Relaxed structures from a DFT study of cyclo[CH(CH3)CH2CH2CH2CH2] adsorbed on Al/Sc-terminated Al3Sc(111)

They can include metastable forms and reference structures, such as a clean host or a free molecule. Learned potentials proposed many of the starting structures, and made any amorphous part.

A slab (Al48C6H12Sc16), relaxed in rev-vdW-DF2 with the first 32 atoms held:
82
Lattice="11.5808 0 0 -5.7904 10.0292 0 0 0 27.5" pbc="T T F"
Sc 0 0 6
Al 2.895 0 6
Sc 5.79 0 6
Al 8.686 0 6
Al -1.448 2.507 6
Al 1.448 2.507 6
Al 4.343 2.507 6
Al 7.238 2.507 6
Sc -2.895 5.015 6
Al 0 5.015 6
Sc 2.895 5.015 6
Al 5.79 5.015 6
Al -4.343 7.522 6
Al -1.448 7.522 6
Al 1.448 7.522 6
Al 4.343 7.522 6
Al 1.448 0.836 8.364
Al 4.343 0.836 8.364
Al 7.238 0.836 8.364
Al 10.133 0.836 8.364
Sc 0 3.343 8.364
Al 2.895 3.343 8.364
Sc 5.79 3.343 8.364
Al 8.686 3.343 8.364
Al -1.448 5.85 8.364
Al 1.448 5.85 8.364
Al 4.343 5.85 8.364
Al 7.238 5.85 8.364
Sc -2.895 8.358 8.364
Al 0 8.358 8.364
Sc 2.895 8.358 8.364
Al 5.79 8.358 8.364
Sc 2.892 1.674 10.716
Sc 8.679 1.675 10.713
Sc -0.006 6.688 10.717
Sc 5.786 6.686 10.714
Al -0.004 1.693 10.784
Al 5.786 1.707 10.77
Al -1.426 4.166 10.764
Al 1.412 4.162 10.773
Al 4.364 4.165 10.765
Al 7.203 4.162 10.769
Al -2.899 6.722 10.769
Al 2.89 6.723 10.772
Al -4.335 9.189 10.781
Al -1.484 9.177 10.775
Al 1.468 9.18 10.767
Al 4.321 9.185 10.783
Sc 5.784 0.001 13.059
Sc 2.891 5.013 13.058
Sc 8.681 5.016 13.053
Al -1.433 2.542 13.204
Al 1.434 2.532 13.227
Al 4.359 2.526 13.242
Al -0.011 4.992 13.246
Al 5.781 4.987 13.244
Al -4.316 7.533 13.203
Al 1.461 7.538 13.246
Al 4.309 7.511 13.213
Al -2.893 10 13.223
Al 2.865 10 13.2
Sc 5.784 10.028 13.16
Al 7.221 2.517 13.259
Al -1.463 7.527 13.263
H 5.073 9.371 15.415
H 0.63 0.557 15.512
C 11.391 0.068 16.08
H 9.393 0.957 16.17
H -4.087 7.928 16.23
H -0.9 2.125 16.465
H 5.851 7.299 16.5
C 10.374 1.085 16.656
C 6.658 7.903 16.948
C 6.163 9.303 17.282
H -4.58 9.887 17.711
H 7.011 7.381 17.851
H 4.212 8.649 17.95
C 10.286 0.768 18.167
C 4.998 9.355 18.278
H 9.272 0.91 18.567
H -0.624 1.434 18.734
H 5.296 9.07 19.299

A slab (Al48C6H12Sc16), relaxed in rev-vdW-DF2 with the first 32 atoms held:
82
Lattice="11.5808 0 0 -5.7904 10.0292 0 0 0 27.5" pbc="T T F"
Sc 0 0 6
Al 2.895 0 6
Sc 5.79 0 6
Al 8.686 0 6
Al -1.448 2.507 6
Al 1.448 2.507 6
Al 4.343 2.507 6
Al 7.238 2.507 6
Sc -2.895 5.015 6
Al 0 5.015 6
Sc 2.895 5.015 6
Al 5.79 5.015 6
Al -4.343 7.522 6
Al -1.448 7.522 6
Al 1.448 7.522 6
Al 4.343 7.522 6
Al 1.448 0.836 8.364
Al 4.343 0.836 8.364
Al 7.238 0.836 8.364
Al 10.133 0.836 8.364
Sc 0 3.343 8.364
Al 2.895 3.343 8.364
Sc 5.79 3.343 8.364
Al 8.686 3.343 8.364
Al -1.448 5.85 8.364
Al 1.448 5.85 8.364
Al 4.343 5.85 8.364
Al 7.238 5.85 8.364
Sc -2.895 8.358 8.364
Al 0 8.358 8.364
Sc 2.895 8.358 8.364
Al 5.79 8.358 8.364
Sc 2.892 1.673 10.719
Sc 8.681 1.674 10.722
Sc -0.005 6.689 10.719
Sc 5.787 6.688 10.718
Al -0.004 1.707 10.771
Al 5.787 1.707 10.773
Al -1.427 4.167 10.77
Al 1.417 4.166 10.769
Al 4.361 4.169 10.765
Al 7.204 4.163 10.775
Al -2.899 6.721 10.774
Al 2.891 6.719 10.77
Al -4.321 9.181 10.768
Al -1.481 9.178 10.773
Al 1.468 9.181 10.769
Al 4.31 9.179 10.772
Sc 5.787 0.001 13.062
Sc 11.577 0.002 13.059
Sc 2.892 5.015 13.071
Sc 8.682 5.016 13.063
Al -1.43 2.527 13.246
Al 1.424 2.517 13.23
Al 4.365 2.525 13.225
Al -0.01 4.989 13.237
Al 5.784 4.988 13.236
Al -4.326 7.541 13.245
Al 1.465 7.542 13.235
Al 4.325 7.535 13.238
Al -2.904 10.003 13.245
Al 2.887 10.003 13.247
Al 7.221 2.516 13.263
Al -1.464 7.531 13.26
H 2.874 4.936 15.451
H 3.048 2.094 16.065
H 0.889 2.928 16.136
H 4.74 3.748 16.494
H 4.499 6.579 16.452
H 2.841 7.22 16.501
C 2.956 5.043 16.566
H 0.762 5.275 16.634
C 3.499 6.426 16.887
C 2.884 2.645 17.008
C 1.432 3.202 17.056
C 3.81 3.875 17.072
C 1.572 4.734 17.149
H 3.088 1.936 17.823
H 0.854 2.791 17.895
H 3.581 6.551 17.979
H 4.1 4.088 18.116
H 1.564 5.061 18.205

A slab (Al48C6H12Sc16), relaxed in rev-vdW-DF2 with the first 32 atoms held:
82
Lattice="11.5808 0 0 -5.7904 10.0292 0 0 0 27.5" pbc="T T F"
Sc 0 0 6
Al 2.895 0 6
Sc 5.79 0 6
Al 8.686 0 6
Al -1.448 2.507 6
Al 1.448 2.507 6
Al 4.343 2.507 6
Al 7.238 2.507 6
Sc -2.895 5.015 6
Al 0 5.015 6
Sc 2.895 5.015 6
Al 5.79 5.015 6
Al -4.343 7.522 6
Al -1.448 7.522 6
Al 1.448 7.522 6
Al 4.343 7.522 6
Al 1.448 0.836 8.364
Al 4.343 0.836 8.364
Al 7.238 0.836 8.364
Al 10.133 0.836 8.364
Sc 0 3.343 8.364
Al 2.895 3.343 8.364
Sc 5.79 3.343 8.364
Al 8.686 3.343 8.364
Al -1.448 5.85 8.364
Al 1.448 5.85 8.364
Al 4.343 5.85 8.364
Al 7.238 5.85 8.364
Sc -2.895 8.358 8.364
Al 0 8.358 8.364
Sc 2.895 8.358 8.364
Al 5.79 8.358 8.364
Sc 2.892 1.67 10.713
Sc 8.681 1.675 10.717
Sc -0.004 6.691 10.714
Sc 5.788 6.691 10.714
Al -0.003 1.711 10.774
Al 5.786 1.711 10.774
Al -1.428 4.166 10.764
Al 1.428 4.168 10.782
Al 4.351 4.172 10.779
Al 7.204 4.163 10.771
Al -2.899 6.724 10.77
Al 2.893 6.71 10.784
Al -4.321 9.181 10.764
Al -1.48 9.178 10.769
Al 1.47 9.184 10.766
Al 4.308 9.18 10.772
Sc -0.001 0.001 13.057
Sc 5.786 0.004 13.058
Sc 8.681 5.017 13.057
Al -1.431 2.523 13.247
Al 1.426 2.501 13.231
Al 4.362 2.516 13.224
Al -0.035 4.982 13.186
Sc 2.891 5.02 13.158
Al 5.802 4.985 13.197
Al -4.327 7.543 13.244
Al 1.464 7.566 13.208
Al 4.33 7.551 13.221
Al -2.904 10.003 13.242
Al 2.888 10.013 13.249
Al 7.222 2.515 13.262
Al -1.461 7.532 13.262
H 1.933 5.014 15.259
H 3.756 5.074 15.397
C 2.799 5.042 15.964
H 2.127 7.095 16.305
H 1.955 3.1 16.509
H 4.605 7.165 16.484
H 3.665 3.246 16.911
C 2.715 3.801 16.889
C 2.644 6.29 16.858
C 3.997 6.82 17.337
H 0.721 5.677 17.655
H 4.575 6.044 17.863
C 1.766 5.755 18.003
H 3.867 7.671 18.023
C 2.327 4.351 18.282
H 1.606 3.703 18.801
H 3.216 4.422 18.927
H 1.774 6.41 18.887

A slab (Al48C6H12Sc16), relaxed in rev-vdW-DF2 with the first 32 atoms held:
82
Lattice="11.5808 0 0 -5.7904 10.0292 0 0 0 27.5" pbc="T T F"
Sc 0 0 6
Al 2.895 0 6
Sc 5.79 0 6
Al 8.686 0 6
Al -1.448 2.507 6
Al 1.448 2.507 6
Al 4.343 2.507 6
Al 7.238 2.507 6
Sc -2.895 5.015 6
Al 0 5.015 6
Sc 2.895 5.015 6
Al 5.79 5.015 6
Al -4.343 7.522 6
Al -1.448 7.522 6
Al 1.448 7.522 6
Al 4.343 7.522 6
Al 1.448 0.836 8.364
Al 4.343 0.836 8.364
Al 7.238 0.836 8.364
Al 10.133 0.836 8.364
Sc 0 3.343 8.364
Al 2.895 3.343 8.364
Sc 5.79 3.343 8.364
Al 8.686 3.343 8.364
Al -1.448 5.85 8.364
Al 1.448 5.85 8.364
Al 4.343 5.85 8.364
Al 7.238 5.85 8.364
Sc -2.895 8.358 8.364
Al 0 8.358 8.364
Sc 2.895 8.358 8.364
Al 5.79 8.358 8.364
Sc 2.89 1.673 10.718
Sc 8.681 1.674 10.722
Sc -0.005 6.688 10.719
Sc 5.787 6.689 10.719
Al -0.004 1.708 10.776
Al 5.786 1.707 10.772
Al -1.429 4.167 10.767
Al 1.417 4.164 10.77
Al 4.36 4.169 10.765
Al 7.203 4.164 10.774
Al -2.899 6.723 10.773
Al 2.892 6.719 10.769
Al -4.324 9.182 10.769
Al -1.482 9.178 10.774
Al 1.467 9.183 10.765
Al 4.309 9.179 10.776
Sc 5.787 0.002 13.059
Sc 11.578 0.002 13.063
Sc 2.89 5.017 13.071
Sc 8.681 5.016 13.061
Al -1.431 2.527 13.247
Al 4.363 2.526 13.224
Al -0.013 4.983 13.22
Al 5.782 4.99 13.234
Al -4.326 7.542 13.244
Al 1.469 7.548 13.215
Al -2.904 10.004 13.245
Al 2.887 10.005 13.247
Al 1.429 2.516 13.253
Al 7.219 2.517 13.263
Al -1.465 7.532 13.259
Al 4.326 7.533 13.253
H 2.793 5.061 15.45
H 0.221 6.109 16.008
H 1.814 7.782 16.177
H 3.624 2.92 16.477
H 4.901 4.159 16.49
H 0.955 3.879 16.556
C 2.877 4.966 16.566
H 3.996 6.866 16.566
C 3.909 3.899 16.893
C 0.738 6.044 16.982
C 1.464 4.693 17.097
C 3.187 6.363 17.119
C 1.849 7.129 17.065
H -0.035 6.169 17.754
H 1.723 7.785 17.939
H 4.003 3.791 17.986
H 1.547 4.384 18.154
H 3.528 6.25 18.163

A slab (Al48C6H12Sc16), relaxed in rev-vdW-DF2 with the first 32 atoms held:
82
Lattice="11.5808 0 0 -5.7904 10.0292 0 0 0 27.5" pbc="T T F"
Sc 0 0 6
Al 2.895 0 6
Sc 5.79 0 6
Al 8.686 0 6
Al -1.448 2.507 6
Al 1.448 2.507 6
Al 4.343 2.507 6
Al 7.238 2.507 6
Sc -2.895 5.015 6
Al 0 5.015 6
Sc 2.895 5.015 6
Al 5.79 5.015 6
Al -4.343 7.522 6
Al -1.448 7.522 6
Al 1.448 7.522 6
Al 4.343 7.522 6
Al 1.448 0.836 8.364
Al 4.343 0.836 8.364
Al 7.238 0.836 8.364
Al 10.133 0.836 8.364
Sc 0 3.343 8.364
Al 2.895 3.343 8.364
Sc 5.79 3.343 8.364
Al 8.686 3.343 8.364
Al -1.448 5.85 8.364
Al 1.448 5.85 8.364
Al 4.343 5.85 8.364
Al 7.238 5.85 8.364
Sc -2.895 8.358 8.364
Al 0 8.358 8.364
Sc 2.895 8.358 8.364
Al 5.79 8.358 8.364
Sc 2.89 1.674 10.717
Sc 8.681 1.67 10.712
Sc -0.002 6.691 10.713
Sc 5.786 6.69 10.714
Al -0.004 1.709 10.773
Al 5.786 1.71 10.774
Al -1.439 4.173 10.779
Al 1.413 4.163 10.772
Al 4.363 4.165 10.764
Al 7.218 4.168 10.784
Al -2.897 6.71 10.787
Al 2.892 6.723 10.769
Al -4.32 9.182 10.767
Al -1.482 9.178 10.774
Al 1.469 9.181 10.764
Al 4.31 9.178 10.769
Sc 5.79 0 13.057
Sc 11.578 0 13.059
Sc 2.893 5.016 13.057
Al -1.423 2.507 13.204
Al 4.358 2.521 13.248
Al 7.215 2.502 13.23
Al 0.014 4.991 13.197
Al 5.761 4.979 13.194
Sc 8.682 5.016 13.163
Al -1.458 7.544 13.239
Al 1.465 7.543 13.243
Al -4.325 7.561 13.211
Al -2.9 10.009 13.247
Al 2.886 10.003 13.244
Al 1.431 2.516 13.263
Al 4.329 7.53 13.259
H -2.023 4.669 15.283
H 7.836 5.273 15.392
C -2.85 4.96 15.975
H 8.649 2.806 16.35
H 6.287 3.572 16.369
H -1.338 6.417 16.585
H -2.987 6.989 16.843
C 8.4 3.746 16.873
C -2.345 6.097 16.901
C 6.92 3.711 17.26
H 6.605 4.646 17.748
H -1.222 3.677 17.806
H 6.714 2.88 17.952
C -2.25 3.971 18.079
C -2.309 5.487 18.319
H -3.227 5.745 18.871
H -1.462 5.856 18.914
H 9.037 3.377 18.957
